Relaxed structures: P213 CoSi(110) on Pnma YAlO3(100)

3 cells of CoSi(110) on 2 of YAlO3(100), with [1-11] along [010]; the film is strained by −2.9% and −3.6% in the plane and +2.8% along its normal. The learned potential PET-MAD placed the film on the substrate, for up to three pairs of terminations. DFT then relaxed up to 6 Å on each side of the interface, with the rest of the substrate held and the rest of the film rigid, and the same atoms of each slab alone.

The interface (28 Al, 48 Co, 84 O, 48 Si and 28 Y atoms), relaxed in r2SCAN+rVV10:
236
Lattice="0 7.3587 0 -10.336 0 0 0 0 44.8" pbc="T T F"
O -6.817 0.122 6.668
O -1.649 0.122 6.668
O -6.818 3.56 6.666
O -1.65 3.56 6.666
Y -7.61 5.521 7.321
Y -2.442 5.521 7.321
O -9.906 1.84 7.388
O -4.738 1.84 7.388
O -5.383 5.519 7.593
O -0.215 5.519 7.593
Al -5.29 0.093 7.669
Al -0.122 0.093 7.669
Y -7.716 1.843 7.748
Y -2.548 1.843 7.748
Al -5.291 3.587 7.668
Al -0.123 3.587 7.668
O -8.835 3.975 8.626
O -3.667 3.975 8.626
O -8.834 7.061 8.627
O -3.666 7.061 8.627
O -6.205 0.306 9.226
O -1.037 0.306 9.226
O -6.207 3.371 9.223
O -1.039 3.371 9.223
Y -10.219 5.519 9.936
Y -5.051 5.519 9.936
O -8.184 1.84 10.115
O -3.016 1.84 10.115
Al -7.756 0.017 10.225
Al -2.588 0.017 10.225
Al -7.756 3.662 10.226
Al -2.588 3.662 10.226
O -7.33 5.519 10.309
O -2.162 5.519 10.309
Y -5.219 1.84 10.553
Y -0.051 1.84 10.553
O -9.259 4.005 11.349
O -4.091 4.005 11.349
O -9.258 7.032 11.349
O -4.09 7.032 11.349
O -6.686 0.322 11.808
O -1.518 0.322 11.808
O -6.686 3.357 11.808
O -1.518 3.357 11.808
Y -7.813 5.519 12.629
Y -2.645 5.519 12.629
O -9.907 1.84 12.795
O -4.739 1.84 12.795
Al -5.168 0 12.906
Al 0 0 12.906
Al -5.168 3.679 12.906
Al 0 3.679 12.906
O -5.597 5.519 13.017
O -0.429 5.519 13.017
Y -7.691 1.84 13.182
Y -2.523 1.84 13.182
O -8.818 4.001 14.004
O -3.65 4.001 14.004
O -8.818 7.037 14.004
O -3.65 7.037 14.004
O -6.234 0.322 14.462
O -1.066 0.322 14.462
O -6.234 3.357 14.462
O -1.066 3.357 14.462
Y -10.275 5.519 15.283
Y -5.107 5.519 15.283
O -8.181 1.84 15.449
O -3.013 1.84 15.449
Al -7.752 0 15.56
Al -2.584 0 15.56
Al -7.752 3.679 15.56
Al -2.584 3.679 15.56
O -7.323 5.519 15.671
O -2.155 5.519 15.671
Y -5.229 1.84 15.836
Y -0.061 1.84 15.836
O -9.27 4.001 16.658
O -4.102 4.001 16.658
O -9.27 7.037 16.658
O -4.102 7.037 16.658
O -6.686 0.322 17.116
O -1.518 0.322 17.116
O -6.686 3.357 17.116
O -1.518 3.357 17.116
Y -7.813 5.519 17.938
Y -2.645 5.519 17.938
O -9.907 1.84 18.103
O -4.739 1.84 18.103
Al -5.168 0 18.214
Al 0 0 18.214
Al -5.168 3.679 18.214
Al 0 3.679 18.214
O -5.597 5.519 18.325
O -0.429 5.519 18.325
Y -7.691 1.84 18.49
Y -2.523 1.84 18.49
O -8.808 3.996 19.303
O -3.644 3.999 19.289
O -8.806 7.035 19.301
O -3.64 7.042 19.283
O -6.223 0.308 19.819
O -1.06 0.329 19.788
O -6.227 3.368 19.81
O -1.063 3.362 19.777
Y -10.281 5.498 20.574
Y -5.115 5.521 20.585
O -8.152 1.832 20.745
O -3.02 1.844 20.733
Al -2.596 0.026 20.843
Al -2.586 3.662 20.848
Al -7.76 3.667 20.904
O -2.181 5.527 20.949
Al -7.753 7.357 20.898
O -7.318 5.512 21.012
Y -5.261 1.852 21.193
Y -0.039 1.857 21.155
O -9.305 3.956 21.904
O -4.101 3.955 21.896
O -9.272 7.022 21.895
O -4.134 7.118 21.882
O -1.557 0.318 22.501
O -1.54 3.343 22.464
O -6.774 0.357 22.627
O -6.734 3.338 22.59
Y -2.602 5.538 23.176
Y -7.761 5.474 23.301
O -9.963 1.754 23.407
Al -5.096 3.765 23.419
O -5.529 5.528 23.396
Al -10.285 7.255 23.357
Al -5.142 7.309 23.415
O -4.808 1.881 23.479
Al -10.316 3.727 23.486
O -0.469 5.517 23.482
Y -2.593 1.871 23.899
Y -7.874 1.858 24.211
O -3.589 7.144 24.434
O -8.813 3.863 24.483
O -3.57 3.997 24.498
O -8.965 7.022 24.609
Si -3.816 0.01 26.109
Si -0.816 3.045 26.052
Si -3.018 4.056 26.145
Si -7.042 4.855 26.159
Si -9.356 6.611 26.273
Co -9.277 4.329 26.544
Si -5.947 1.531 26.639
Co -5.911 6.71 26.704
Co -2.536 1.797 26.755
Co -1.193 5.428 27.053
Co -8.003 0.696 27.359
Co -0.306 0.794 27.38
Co -4.622 3.106 27.394
Co -3.744 5.644 27.531
Co -7.186 3.181 27.578
Si -9.178 2.433 28.052
Si -2.208 7.263 28.05
Si -5.697 4.897 28.226
Co -7.809 5.64 28.16
Co -4.341 0.708 28.285
Co -0.899 3.166 28.279
Si -9.928 4.926 28.703
Si -3.025 2.458 28.835
Si -6.473 7.354 28.828
Si -9.1 0.018 29.145
Si -2.155 4.911 29.108
Si -5.638 2.448 29.24
Si -0.785 1.511 29.745
Co -7.696 1.76 29.816
Si -7.699 3.985 29.759
Co -4.209 4.213 29.824
Si -4.21 6.425 29.792
Co -0.788 6.65 29.761
Co -9.757 3.169 30.448
Co -6.314 5.618 30.447
Co -2.853 0.719 30.46
Co -5.449 0.732 30.745
Co -1.993 3.199 30.731
Co -8.914 5.658 30.69
Co -9.547 0.729 31.333
Co -2.636 5.639 31.339
Si -4.001 2.443 31.386
Co -6.101 3.187 31.365
Si -0.554 4.896 31.367
Si -7.459 7.341 31.38
Si -1.311 0.001 31.982
Si -8.201 2.454 31.982
Si -4.756 4.907 31.982
Si -3.893 0.003 32.378
Si -0.448 2.456 32.378
Si -7.339 4.909 32.378
Si -5.951 1.532 32.943
Si -2.506 3.985 32.943
Si -9.396 6.438 32.943
Co -2.509 1.758 32.972
Co -9.399 4.211 32.972
Co -5.954 6.664 32.972
Co -8.028 0.73 33.61
Co -4.582 3.183 33.61
Co -1.137 5.635 33.61
Co -0.29 0.742 33.869
Co -7.181 3.195 33.869
Co -3.736 5.648 33.869
Co -4.375 0.73 34.516
Co -0.93 3.183 34.516
Co -7.821 5.636 34.516
Si -2.299 0.001 34.562
Si -9.189 2.454 34.562
Si -5.744 4.907 34.562
Si -3.031 2.433 35.146
Si -9.921 4.886 35.146
Si -6.476 7.339 35.146
Si -9.07 0.01 35.511
Si -5.624 2.463 35.511
Si -2.179 4.916 35.511
Co -7.686 1.77 36.052
Co -4.24 4.223 36.052
Co -0.795 6.676 36.052
Si -0.801 1.559 36.225
Si -7.691 4.012 36.225
Si -4.246 6.465 36.225
Co -2.849 0.724 36.781
Co -9.74 3.177 36.781
Co -6.295 5.63 36.781
Co -5.499 0.782 36.975
Co -2.054 3.235 36.975
Co -8.945 5.688 36.975
Co -9.521 0.738 37.625
Co -6.075 3.191 37.625
Co -2.63 5.644 37.625
Si -4.007 2.407 37.705
Si -0.562 4.86 37.705
Si -7.453 7.313 37.705
Si -8.122 2.405 38.224
Si -4.677 4.857 38.224
Si -1.232 7.31 38.224

The strained slab of P213 CoSi(110) alone (48 Co and 48 Si atoms), relaxed in r2SCAN+rVV10:
96
Lattice="0 7.3587 0 -10.336 0 0 0 0 25.6" pbc="T T F"
Si -3.909 0.085 6.676
Si -0.464 2.538 6.676
Si -7.354 4.991 6.676
Si -6.009 1.533 7.195
Si -2.563 3.986 7.195
Si -9.454 6.439 7.195
Co -2.498 1.766 7.306
Co -9.389 4.219 7.306
Co -5.944 6.672 7.306
Co -8.03 0.642 7.94
Co -4.585 3.095 7.94
Co -1.139 5.548 7.94
Co -0.303 0.745 8.129
Co -7.194 3.198 8.129
Co -3.748 5.651 8.129
Si -9.155 2.406 8.734
Si -5.71 4.859 8.734
Si -2.264 7.312 8.734
Co -4.367 0.71 8.852
Co -0.922 3.163 8.852
Co -7.812 5.615 8.852
Si -3.036 2.439 9.426
Si -9.926 4.892 9.426
Si -6.481 7.345 9.426
Si -9.085 0 9.801
Si -5.64 2.453 9.801
Si -2.195 4.906 9.801
Si -0.796 1.51 10.384
Co -7.686 1.745 10.43
Si -7.686 3.963 10.384
Co -4.241 4.198 10.43
Si -4.241 6.416 10.384
Co -0.795 6.651 10.43
Co -2.876 0.706 11.067
Co -9.767 3.159 11.067
Co -6.321 5.611 11.067
Co -5.463 0.734 11.346
Co -2.018 3.187 11.346
Co -8.909 5.64 11.346
Co -9.552 0.722 11.971
Si -4.016 2.43 12.003
Co -6.106 3.175 11.971
Si -0.57 4.883 12.003
Co -2.661 5.628 11.971
Si -7.461 7.336 12.003
Si -8.214 2.443 12.604
Si -4.768 4.896 12.604
Si -1.323 7.349 12.604
Si -0.46 2.446 13.001
Si -7.351 4.899 13.001
Si -3.906 7.351 13.001
Si -5.963 1.521 13.566
Co -2.521 1.748 13.594
Si -2.518 3.974 13.566
Co -9.412 4.2 13.594
Si -9.409 6.427 13.566
Co -5.966 6.653 13.594
Co -8.04 0.719 14.232
Co -4.594 3.172 14.232
Co -1.149 5.625 14.232
Co -0.302 0.731 14.492
Co -7.193 3.184 14.492
Co -3.748 5.637 14.492
Co -4.387 0.719 15.138
Co -0.942 3.172 15.138
Co -7.833 5.625 15.138
Si -9.201 2.443 15.184
Si -5.756 4.896 15.184
Si -2.311 7.349 15.184
Si -3.043 2.422 15.768
Si -9.934 4.875 15.768
Si -6.488 7.328 15.768
Si -9.082 0 16.133
Si -5.636 2.453 16.133
Si -2.191 4.905 16.133
Co -7.698 1.759 16.675
Co -4.252 4.212 16.675
Co -0.807 6.665 16.675
Si -0.813 1.548 16.848
Si -7.704 4.001 16.848
Si -4.258 6.454 16.848
Co -2.861 0.713 17.404
Co -9.752 3.166 17.404
Co -6.307 5.619 17.404
Co -5.511 0.771 17.597
Co -2.066 3.224 17.597
Co -8.957 5.677 17.597
Co -9.533 0.727 18.248
Co -6.087 3.18 18.248
Co -2.642 5.633 18.248
Si -4.019 2.396 18.327
Si -0.574 4.849 18.327
Si -7.465 7.302 18.327
Si -8.134 2.394 18.846
Si -4.689 4.847 18.846
Si -1.244 7.3 18.846
